Relaxed structures from a DFT study of these cases:
- an O vacancy with 2 N in place of 2 O beside it near the interface of amorphous HfO2 on amorphous InGa3Zn2O8
- an O vacancy near the interface of amorphous HfO2 on amorphous InGa3Zn2O8

They can include metastable forms and reference structures, such as a clean host or a free molecule. Learned potentials proposed many of the starting structures, and made any amorphous part.

A periodic cell (Ga30Hf40In10N2O157Zn20, charge +2, net moment 2 μB), relaxed in r2SCAN:
259
Lattice="11 0 0 0 11 0 0 0 25.96" pbc="T T T"
O 0.679 1.276 0.343
Ga 0.897 4.718 0.287
Ga 1.846 9.303 0.566
O 4.553 5.667 0.745
O 4.314 10.961 0.656
O 0.473 8.087 0.888
O 3.491 8.416 0.891
Zn 4.831 1.849 1.019
O 10.348 5.771 0.958
In 9.707 2.439 1.054
O 7.759 9.891 1.294
Zn 7.341 0.782 1.723
O 1.895 5.514 1.692
O 7.207 5.835 1.727
Zn 7.105 7.944 1.774
In 9.853 9.739 1.787
O 1.137 10.367 1.929
Ga 1.454 1.312 2.075
Zn 5.73 4.566 2.095
Ga 4.54 9.783 2.107
O 3.21 2.039 2.175
O 6.249 2.641 2.18
O 0.638 3.098 2.257
Ga 0.562 6.768 2.291
O 9.383 0.829 2.376
O 9.02 7.712 2.372
In 3.515 6.773 2.458
O 8.939 3.728 2.574
Ga 8.902 5.627 2.599
Zn 2.72 3.841 2.733
O 5.274 8.087 2.84
O 5.823 0.064 2.956
O 1.774 7.871 3.145
O 4.288 4.945 3.431
O 3.411 10.187 3.519
O 10.617 5.825 3.57
Zn 4.099 1.045 3.73
Zn 7.562 2.9 3.653
Ga 1.557 9.686 3.71
Ga 0.182 4.082 3.791
O 10.326 9.648 3.924
O 1.193 0.841 3.983
In 10.091 0.822 4.386
O 8.216 6.027 4.398
O 1.901 4.299 4.548
In 9.038 7.994 4.502
Ga 6.768 10.729 4.495
Ga 5.453 7.93 4.7
O 7.089 8.96 4.743
O 8.023 1.105 4.811
O 3.506 6.987 4.899
O 10.291 3.024 4.989
O 3.686 2.12 5.228
Ga 3.425 5.143 5.169
O 6.763 3.506 5.319
O 1.625 9.391 5.57
Ga 7.23 5.241 5.695
O 5.904 6.503 5.749
O 5.829 0.5 5.896
In 1.849 1.455 5.914
Ga 2.78 8.131 6.123
Zn 5.003 3.063 6.211
O 4.582 8.851 6.314
O 10.816 0.408 6.383
O 9.678 8.045 6.47
Ga 7.386 1.564 6.596
Ga 10.395 3.636 6.72
Zn 0.029 9.4 6.663
O 3.998 4.655 6.882
Ga 4.671 10.589 6.976
O 0.953 2.786 7.268
O 10.458 5.347 7.348
O 2.985 0.242 7.363
O 8.954 2.602 7.405
Zn 5.661 7.431 7.382
O 7.782 5.415 7.506
O 8.176 0.068 7.595
O 6.236 2.554 7.736
Ga 9.069 6.805 7.675
O 2.078 7.548 7.721
Ga 9.843 0.912 7.846
Zn 0.906 6.08 8.265
O 7.341 7.971 8.283
O 0.453 9.864 8.577
O 5.609 10.706 8.568
Ga 7.301 9.812 8.716
Ga 4.112 4.9 8.793
Zn 1.855 2.817 8.871
In 7.616 3.74 8.891
O 4.569 6.841 8.88
Ga 2.143 10.55 8.886
Zn 5.1 1.63 8.985
O 3.771 3.079 9.206
O 10.136 7.231 9.244
Ga 2.833 7.595 9.474
O 10.193 1.205 9.567
O 2.384 5.662 9.626
O 3.419 9.395 9.634
O 2.018 0.983 9.968
O 5.818 4.776 9.982
Ga 10.737 8.963 10.014
In 6.38 6.94 10.109
O 8.765 9.88 10.091
O 7.649 2.083 10.287
O 8.775 4.576 10.423
O 6.28 9.12 10.479
O 1.35 8.06 10.643
Ga 8.838 0.71 10.726
O 1.284 3.342 10.659
Ga 9.571 6.197 10.728
Ga 4.711 10.07 10.792
O 4.774 0.978 10.869
Zn 0.449 1.612 10.985
O 8.169 7.268 11.248
In 3.133 2.255 11.333
Ga 1.79 5.006 11.411
Ga 7.807 9.109 11.601
Zn 6.341 1.677 11.652
O 10.996 5.647 11.681
Ga 5.149 4.925 11.836
O 3.475 4.223 11.922
O 5.192 6.739 11.863
O 10.721 9.553 11.856
O 7.516 0.111 12.146
In 8.85 3.375 12.145
O 9.918 1.44 12.212
Ga 0.905 8.118 12.492
O 4.514 9.753 12.602
O 2.032 6.471 12.847
O 2.179 1.085 12.857
N 6.862 2.928 13.06
N 5.926 3.899 13.246
Zn 5.487 8.11 13.186
O 1.046 3.758 13.33
Zn 10.3 10.716 13.304
O 7.292 8.858 13.358
O 10.473 7.483 13.592
Zn 3.045 10.468 13.595
O 9.382 4.525 13.735
Hf 0.173 5.546 13.826
O 1.889 8.775 14.041
Hf 6.976 0.071 14.154
Hf 1.192 2.098 14.313
Zn 8.846 8.079 14.352
Hf 2.955 7.134 14.648
O 8.828 10.379 14.67
O 5.227 1.304 14.817
O 4.899 7.456 14.917
O 0.342 0.086 15.009
O 10.305 2.374 15.121
Hf 6.206 3.075 15.214
O 1.753 5.665 15.281
O 7.766 1.646 15.385
O 5.908 9.989 15.398
O 2.932 10.565 15.535
O 2.429 2.577 15.691
O 7.345 4.692 15.671
Hf 9.297 4.052 15.809
O 10.288 5.717 15.754
Hf 9.552 0.759 16.032
O 8.028 7.699 16.041
Hf 1.232 9.553 16.281
Hf 4.557 0.235 16.458
Hf 6.174 8.338 16.523
O 2.553 7.727 16.581
O 10.958 7.939 16.734
O 5.479 3.588 17.065
O 0.197 3.77 17.114
Hf 0.845 6.112 17.093
O 10.23 10.231 17.336
Hf 2.022 2.972 17.551
O 5.435 6.832 17.618
O 6.063 0.906 17.688
O 8.579 4.086 17.712
O 4.773 9.472 17.672
Hf 6.862 5.256 17.767
Hf 9.14 8.251 17.758
O 3.567 1.573 17.931
O 9.48 1.645 17.853
O 7.431 9.387 17.943
O 2.374 4.9 18.048
O 2.074 9.984 17.969
Hf 3.596 7.907 18.46
O 1.037 1.508 18.584
O 8.245 6.613 18.604
Hf 5.362 2.559 18.866
Hf 10.131 3.439 18.896
O 10.813 5.59 18.869
O 1.652 7.397 19.018
Hf 10.257 0.255 19.156
Hf 6.614 10.803 19.339
Hf 2.741 0.277 19.445
O 6.213 4.446 19.453
O 10.146 8.284 19.532
O 7.043 1.87 19.839
O 3.85 6.34 19.763
O 4.734 0.752 20.031
Hf 1.802 5.512 19.995
O 3.383 9.276 20.064
O 8.543 10.611 20.08
O 0.913 3.673 20.164
O 8.962 4.337 20.276
O 0.837 10.611 20.284
O 9.966 1.889 20.414
O 4.219 3.286 20.43
Hf 9.475 6.322 20.422
Hf 0.932 8.609 20.6
O 6.246 9.627 20.986
O 2.42 1.462 21.135
Hf 4.752 5.175 21.235
Hf 7.625 3.162 21.288
O 0.418 6.612 21.287
O 8.093 7.542 21.279
Hf 0.605 2.136 21.534
O 2.673 5.417 21.803
Hf 8.225 9.478 21.828
Hf 4.436 8.906 21.893
Hf 4.251 1.889 22.048
O 6.663 4.796 21.99
O 5.335 7.049 22.04
O 10.358 9.257 21.985
O 2.342 8.272 22.116
O 9.158 5.6 22.439
O 6.253 2.034 22.49
O 4.244 10.838 22.517
O 8.714 2.736 22.931
O 4.293 3.869 22.926
Hf 7.285 6.566 22.951
O 0.493 3.389 23.067
Hf 1.683 6.62 23.136
O 0.487 0.831 23.218
O 7.296 8.588 23.484
O 8.766 10.654 23.463
Hf 10.762 10.035 23.783
Hf 9.687 4.3 23.87
O 3.214 1.62 24.007
O 0.45 8.096 24.026
O 4.32 8.819 24.014
Hf 7.127 2.115 24.403
O 3.173 6.267 24.415
O 0.357 5.675 24.521
O 5.861 5.865 24.49
O 6.106 0.211 24.646
Hf 1.309 2.118 24.648
Hf 3.96 10.761 24.563
O 8.556 6.436 24.716
Hf 4.191 4.398 24.821
O 1.942 10.201 24.935
O 8.09 3.819 25.099
Hf 7.558 9.889 25.133
O 5.47 2.913 25.403
Hf 10.25 7.239 25.407
Hf 4.7 7.372 25.378
O 10.713 3.414 25.495
O 2.369 3.744 25.488
O 9.648 9.315 25.474
Zn 7.276 5.389 25.842
O 8.219 1.183 25.861
O 6.346 8.325 25.933

A periodic cell (Ga30Hf40In10N2O157Zn20, charge +1, net moment 1 μB), relaxed in r2SCAN:
259
Lattice="11 0 0 0 11 0 0 0 25.96" pbc="T T T"
Ga 0.89 4.739 0.25
O 0.67 1.286 0.35
Ga 1.835 9.314 0.564
O 4.299 10.973 0.663
O 4.534 5.687 0.762
O 0.493 8.072 0.873
O 3.48 8.43 0.908
Zn 4.809 1.863 1.006
O 10.323 5.774 0.954
In 9.716 2.447 1.066
O 7.731 9.921 1.293
Zn 7.319 0.814 1.71
O 1.875 5.514 1.681
O 7.201 5.851 1.698
Zn 7.096 7.958 1.776
In 9.831 9.775 1.782
O 1.111 10.37 1.932
Ga 1.44 1.317 2.083
Zn 5.72 4.582 2.078
Ga 4.525 9.788 2.11
O 3.193 2.052 2.177
O 6.227 2.647 2.172
O 0.618 3.092 2.279
Ga 0.549 6.771 2.282
O 9.031 7.752 2.338
O 9.368 0.845 2.403
In 3.502 6.788 2.464
O 8.91 3.736 2.563
Ga 8.896 5.633 2.559
Zn 2.707 3.861 2.719
O 5.265 8.102 2.864
O 5.799 0.08 2.962
O 1.75 7.867 3.164
O 4.278 4.964 3.426
O 3.385 10.199 3.509
O 10.596 5.832 3.564
Zn 4.086 1.053 3.725
Zn 7.536 2.921 3.655
Ga 1.533 9.689 3.714
Ga 0.179 4.096 3.801
O 10.324 9.67 3.929
O 1.175 0.846 3.997
O 8.164 6.09 4.313
In 10.076 0.841 4.416
O 1.898 4.331 4.535
In 9.049 8.009 4.477
Ga 6.743 10.724 4.488
Ga 5.45 7.944 4.731
O 7.097 8.966 4.728
O 7.996 1.102 4.828
O 3.518 7.011 4.905
O 10.267 3.043 4.985
O 3.689 2.115 5.231
O 6.68 3.598 5.238
Ga 3.432 5.157 5.164
Ga 7.229 5.287 5.633
O 1.636 9.422 5.578
O 5.917 6.55 5.804
O 5.824 0.437 5.928
In 1.861 1.431 5.92
Ga 2.796 8.161 6.131
Zn 5.015 3.063 6.213
O 10.804 0.412 6.423
O 9.737 8.03 6.428
O 4.59 8.861 6.358
Ga 7.4 1.421 6.64
Ga 10.382 3.622 6.73
Zn 0.043 9.406 6.683
O 3.987 4.662 6.861
Ga 4.675 10.582 7.068
O 0.958 2.781 7.236
O 2.979 0.254 7.38
O 8.944 2.562 7.37
O 10.527 5.329 7.365
O 7.934 5.403 7.358
Zn 5.714 7.443 7.461
O 8.213 10.976 7.604
O 6.263 2.478 7.68
Ga 9.104 6.84 7.664
O 2.052 7.582 7.705
Ga 9.847 0.864 7.931
Zn 1.032 5.98 8.204
O 7.424 7.953 8.297
O 0.398 9.932 8.624
O 5.664 10.702 8.629
Zn 1.881 2.84 8.828
In 7.639 3.753 8.761
Ga 4.175 4.875 8.79
Ga 7.319 9.771 8.795
O 4.561 6.92 8.926
Ga 2.116 10.623 8.915
Zn 5.239 1.69 9.102
O 3.785 3.039 9.139
O 10.174 7.291 9.229
Ga 2.864 7.622 9.442
O 5.941 4.819 9.503
O 3.413 9.458 9.545
O 9.94 1.362 9.627
O 2.424 5.658 9.571
O 1.827 1.042 9.969
Ga 10.906 8.893 10.058
In 6.319 6.763 10.22
O 8.585 10.057 10.237
O 8.762 4.663 10.286
O 7.449 2.297 10.46
O 6.234 8.976 10.507
O 1.247 3.428 10.568
Ga 9.63 6.215 10.666
O 1.481 8.049 10.683
Ga 4.723 10.05 10.754
Ga 8.633 0.875 10.916
O 4.717 0.95 10.857
Zn 0.207 1.898 10.976
O 8.174 7.183 11.231
In 3.043 2.213 11.282
Ga 1.823 5.022 11.403
Ga 7.824 8.986 11.569
O 3.514 4.187 11.726
O 0.022 5.716 11.669
Zn 5.994 1.921 11.925
O 10.633 9.284 11.873
In 8.054 3.829 12.053
O 5.35 6.58 12.052
O 7.247 0.435 12.303
O 9.923 1.263 12.259
O 4.371 9.602 12.491
Ga 4.911 4.913 12.646
Ga 0.928 7.955 12.571
O 2.075 6.384 12.838
O 2.316 1.053 12.9
N 6.193 3.523 12.972
O 1.103 3.7 13.243
Zn 5.51 8.177 13.188
Zn 10.427 10.657 13.227
O 7.357 8.928 13.314
O 9.252 4.359 13.604
Zn 3.02 10.328 13.602
O 10.47 7.348 13.686
Hf 0.055 5.386 13.823
O 1.905 8.647 14.091
Hf 7.138 0.235 14.271
Hf 1.327 2.096 14.317
Zn 8.882 8.135 14.365
N 4.255 5.075 14.485
Hf 3.055 6.856 14.684
O 8.939 10.347 14.687
O 0.48 0.028 14.944
O 5.356 1.503 14.914
O 4.925 7.656 14.955
O 10.515 2.401 15.187
Hf 5.53 3.542 15.156
O 8.054 1.759 15.287
O 1.594 5.572 15.251
O 5.987 10.102 15.412
O 3.019 10.522 15.546
Hf 8.961 3.8 15.624
O 7.09 4.687 15.606
O 2.589 2.632 15.697
O 10.14 5.414 15.719
Hf 9.759 0.725 15.981
O 8.023 7.695 16.031
Hf 1.334 9.403 16.225
Hf 4.621 0.301 16.432
Hf 6.177 8.388 16.5
O 2.588 7.605 16.58
O 10.938 7.81 16.689
Hf 0.709 5.929 17.025
O 0.284 3.714 17.211
O 5.327 3.675 17.175
O 10.348 10.169 17.312
Hf 2.092 2.964 17.583
O 8.518 4.035 17.608
O 5.464 6.866 17.616
O 6.119 0.937 17.705
Hf 9.165 8.223 17.73
O 4.837 9.516 17.712
O 9.53 1.593 17.817
Hf 6.838 5.272 17.794
O 3.617 1.53 17.938
O 7.503 9.411 17.934
O 2.172 9.836 17.947
O 2.361 4.92 18.03
Hf 3.586 7.922 18.426
O 1.12 1.41 18.537
O 8.246 6.594 18.604
Hf 10.096 3.413 18.838
Hf 5.383 2.54 18.89
O 10.781 5.572 18.886
Hf 10.282 0.212 19.124
O 1.661 7.413 19.088
Hf 6.638 10.782 19.31
Hf 2.767 0.218 19.404
O 6.25 4.442 19.497
O 10.131 8.266 19.535
O 3.859 6.32 19.734
O 7.069 1.867 19.868
O 4.753 0.753 20.049
Hf 1.798 5.519 19.961
O 0.937 3.644 20.119
O 3.428 9.266 20.086
O 8.559 10.608 20.084
O 8.955 4.319 20.254
O 0.859 10.569 20.25
O 10.016 1.863 20.361
O 4.21 3.286 20.422
Hf 9.464 6.31 20.416
Hf 0.92 8.587 20.609
O 6.255 9.621 20.976
O 2.43 1.415 21.117
Hf 4.732 5.184 21.218
Hf 7.603 3.191 21.285
O 0.391 6.592 21.307
O 8.093 7.542 21.295
Hf 0.632 2.136 21.488
O 2.664 5.429 21.785
Hf 8.216 9.485 21.82
Hf 4.449 8.913 21.883
Hf 4.248 1.875 22.026
O 6.632 4.807 22.015
O 5.321 7.052 22.038
O 10.341 9.269 21.99
O 2.334 8.277 22.131
O 9.125 5.577 22.445
O 6.241 2.049 22.506
O 4.272 10.839 22.534
O 8.718 2.714 22.908
O 4.262 3.861 22.918
Hf 7.264 6.576 22.949
O 0.501 3.379 23.048
Hf 1.672 6.626 23.12
O 0.481 0.832 23.208
O 7.243 8.612 23.473
O 8.749 10.654 23.476
Hf 9.701 4.267 23.83
Hf 10.747 10.047 23.777
O 3.203 1.615 24.005
O 0.43 8.104 24.022
O 4.297 8.822 24.028
Hf 7.124 2.131 24.398
O 3.152 6.265 24.421
O 0.337 5.682 24.515
O 5.832 5.873 24.494
Hf 1.302 2.11 24.637
Hf 3.957 10.763 24.565
O 6.107 0.226 24.674
O 8.518 6.527 24.717
Hf 4.177 4.401 24.797
O 1.933 10.217 24.941
O 8.076 3.86 25.041
Hf 7.541 9.882 25.124
O 5.463 2.93 25.404
Hf 10.235 7.255 25.405
Hf 4.678 7.375 25.381
O 10.705 3.417 25.49
O 2.358 3.745 25.479
O 9.646 9.339 25.496
Zn 7.277 5.416 25.815
O 8.225 1.236 25.878
O 6.323 8.332 25.945

A periodic cell (Ga30Hf40In10N2O157Zn20, charge +1, net moment 1 μB), relaxed in r2SCAN:
259
Lattice="11 0 0 0 11 0 0 0 25.96" pbc="T T T"
Ga 0.883 4.804 0.213
O 0.659 1.317 0.353
Ga 1.831 9.33 0.535
O 4.535 5.719 0.729
O 4.283 10.978 0.655
O 0.509 8.068 0.852
O 3.47 8.44 0.896
Zn 4.786 1.87 0.985
O 10.306 5.802 0.952
In 9.728 2.439 1.063
O 7.714 9.934 1.316
Zn 7.3 0.826 1.709
O 1.863 5.514 1.672
O 7.193 5.846 1.709
Zn 7.091 7.954 1.772
In 9.82 9.77 1.783
O 1.095 10.365 1.907
Ga 1.437 1.299 2.091
O 6.228 2.625 2.131
Zn 5.719 4.57 2.062
Ga 4.522 9.779 2.092
O 3.191 2.037 2.192
O 0.624 3.057 2.329
Ga 0.532 6.766 2.273
O 9.031 7.744 2.326
O 9.374 0.832 2.397
In 3.496 6.786 2.433
Ga 8.901 5.602 2.541
O 8.913 3.709 2.558
Zn 2.671 3.856 2.689
O 5.265 8.085 2.854
O 5.782 0.066 2.976
O 1.736 7.844 3.168
O 4.266 4.946 3.378
O 3.372 10.157 3.487
Zn 7.533 2.877 3.616
O 10.603 5.802 3.56
Zn 4.048 1.015 3.727
Ga 1.52 9.662 3.694
Ga 0.202 4.076 3.841
O 10.349 9.62 3.921
O 1.192 0.77 4.007
O 8.187 6.039 4.309
In 10.094 0.81 4.395
O 1.926 4.314 4.549
In 9.081 7.949 4.469
Ga 6.755 10.664 4.465
Ga 5.489 7.878 4.711
O 7.129 8.905 4.706
O 8.014 1.04 4.824
O 3.528 6.99 4.891
O 10.311 2.972 5
O 6.615 3.548 5.139
Ga 3.472 5.138 5.128
O 3.663 1.904 5.347
Ga 7.247 5.182 5.596
O 1.689 9.419 5.588
O 5.931 6.447 5.748
O 5.883 0.307 5.964
In 1.877 1.099 6.007
Ga 2.84 8.136 6.138
Zn 5.008 2.955 6.192
O 10.799 0.247 6.379
O 9.787 7.902 6.427
O 4.646 8.757 6.369
Ga 7.454 1.31 6.64
Zn 0.086 9.276 6.689
Ga 10.491 3.473 6.752
O 4.057 4.625 6.803
Ga 4.748 10.463 7.102
O 8.013 5.199 7.307
O 10.634 5.191 7.298
O 0.92 2.445 7.372
O 9.044 2.425 7.407
Zn 5.668 7.252 7.434
O 3.041 0.01 7.515
O 6.321 2.418 7.584
Ga 9.134 6.658 7.611
O 8.264 10.896 7.632
O 2.133 7.587 7.757
Ga 9.951 0.766 7.915
Zn 0.996 6.052 8.2
O 7.423 7.722 8.164
Ga 7.393 9.499 8.639
O 0.447 9.812 8.623
Ga 4.314 4.757 8.705
O 5.745 10.472 8.666
Zn 2.063 2.654 8.819
In 7.75 3.611 8.791
O 3.914 2.958 8.989
O 4.58 6.759 8.95
Zn 5.386 1.578 9.07
Ga 2.187 10.379 9.062
O 10.204 6.993 9.195
O 6.069 4.709 9.487
Ga 2.894 7.514 9.534
O 2.411 5.592 9.576
O 9.964 1.122 9.691
O 3.484 9.3 9.892
O 8.802 9.618 9.912
O 1.902 0.89 9.992
Ga 10.656 8.789 9.962
O 7.263 1.918 10.092
In 6.34 6.644 10.273
Ga 8.431 0.531 10.481
O 8.955 4.144 10.489
O 1.486 3.242 10.645
O 1.322 7.989 10.638
O 6.399 8.819 10.559
Ga 9.606 5.85 10.662
O 4.816 0.891 10.83
Ga 5.007 10.029 10.787
Zn 0.321 1.653 10.923
O 8.248 6.961 11.088
Ga 1.714 4.954 11.225
In 3.102 1.96 11.434
Zn 5.975 2.586 11.526
Ga 8.075 8.821 11.611
O 4.325 3.619 11.685
O 0.075 5.654 11.703
O 10.443 9.314 11.845
O 5.256 6.598 12.042
O 7.79 10.784 12.016
In 8.78 3.034 12.44
O 10.266 1.469 12.506
Ga 0.857 8.166 12.457
Ga 4.351 5.133 12.678
O 2.552 5.817 12.656
O 5.077 10.008 12.74
O 2.273 0.782 12.914
N 6.895 2.455 13.184
Zn 5.817 8.051 13.248
Zn 9.794 10.642 13.223
O 1.058 3.543 13.307
O 7.724 8.354 13.351
O 2.328 8.421 13.568
Zn 3.265 10.191 13.575
O 9.362 4.482 13.742
O 10.787 7.343 13.7
Hf 6.544 0.384 13.751
Hf 0.21 5.313 13.828
Hf 0.976 1.78 14.16
Zn 8.998 7.423 14.542
O 8.336 10.935 14.544
N 4.547 5.042 14.553
Hf 3.165 6.871 14.709
O 5.048 1.623 14.874
O 4.938 7.784 14.94
O 0.079 10.863 14.946
O 10.273 2.341 15.214
Hf 6.053 3.437 15.161
O 1.676 5.588 15.281
O 5.856 10.334 15.389
O 2.881 10.411 15.469
O 7.262 5.022 15.648
O 2.154 2.242 15.66
O 10.146 5.802 15.668
O 7.774 2.37 15.759
Hf 9.112 4.016 15.868
Hf 9.252 0.889 16.051
O 7.972 7.86 16.122
Hf 1.147 9.6 16.28
Hf 4.399 0.438 16.397
O 2.498 7.702 16.526
Hf 6.12 8.644 16.478
O 10.859 8.027 16.757
Hf 0.702 6.16 17.025
O 5.482 3.751 17.091
O 0.041 3.905 17.085
Hf 1.859 3.004 17.415
O 10.004 10.364 17.372
O 5.382 7.071 17.584
O 4.632 9.632 17.642
O 5.907 1.012 17.705
O 8.493 4.305 17.763
Hf 6.791 5.479 17.754
Hf 9.046 8.424 17.802
O 9.385 1.798 17.916
O 1.889 10.185 17.942
O 3.465 1.744 17.956
O 2.249 4.918 18.01
O 7.336 9.576 17.978
Hf 3.564 7.989 18.387
O 0.928 1.696 18.645
O 8.172 6.784 18.681
Hf 5.287 2.72 18.837
Hf 10.047 3.573 18.918
O 10.751 5.709 18.865
O 1.612 7.508 18.996
Hf 10.161 0.391 19.164
Hf 2.664 0.411 19.45
O 6.072 4.659 19.442
Hf 6.518 10.955 19.353
O 10.111 8.412 19.553
O 3.803 6.434 19.707
O 6.957 2.021 19.823
Hf 1.754 5.611 19.941
O 3.272 9.39 20.033
O 4.652 0.865 20.058
O 8.459 10.748 20.119
O 0.771 3.833 20.262
O 8.87 4.47 20.288
O 0.763 10.75 20.297
O 4.164 3.38 20.433
Hf 9.44 6.441 20.42
O 9.847 2.02 20.462
Hf 0.915 8.727 20.558
O 6.181 9.718 20.982
O 2.361 1.575 21.149
Hf 4.738 5.269 21.167
Hf 7.617 3.227 21.304
O 0.388 6.737 21.271
O 8.059 7.642 21.307
Hf 0.533 2.238 21.527
O 2.643 5.525 21.757
Hf 8.166 9.577 21.83
Hf 4.378 8.988 21.856
Hf 4.215 1.975 22.024
O 6.637 4.864 21.988
O 5.302 7.137 22.014
O 10.298 9.369 21.983
O 2.302 8.376 22.119
O 6.226 2.097 22.503
O 9.135 5.679 22.458
O 4.195 10.911 22.51
O 4.256 3.945 22.902
Hf 7.251 6.638 22.939
O 8.692 2.79 22.954
O 0.457 3.451 23.099
Hf 1.647 6.706 23.088
O 0.443 0.901 23.227
O 7.251 8.662 23.5
O 8.712 10.728 23.494
Hf 10.709 10.11 23.771
Hf 9.654 4.365 23.879
O 3.184 1.685 24.017
O 0.382 8.162 24.002
O 4.298 8.883 23.995
Hf 7.107 2.17 24.407
O 3.124 6.329 24.403
O 0.329 5.747 24.514
O 5.819 5.928 24.468
Hf 3.933 10.823 24.545
Hf 1.279 2.167 24.644
O 6.075 0.271 24.667
O 8.511 6.51 24.726
Hf 4.158 4.455 24.785
O 1.925 10.25 24.925
O 8.05 3.882 25.094
Hf 7.517 9.937 25.145
Hf 4.663 7.427 25.346
O 5.433 2.973 25.396
Hf 10.213 7.308 25.4
O 10.689 3.469 25.511
O 2.346 3.797 25.474
O 9.621 9.375 25.503
Zn 7.223 5.45 25.815
O 8.205 1.236 25.874
O 6.305 8.369 25.953
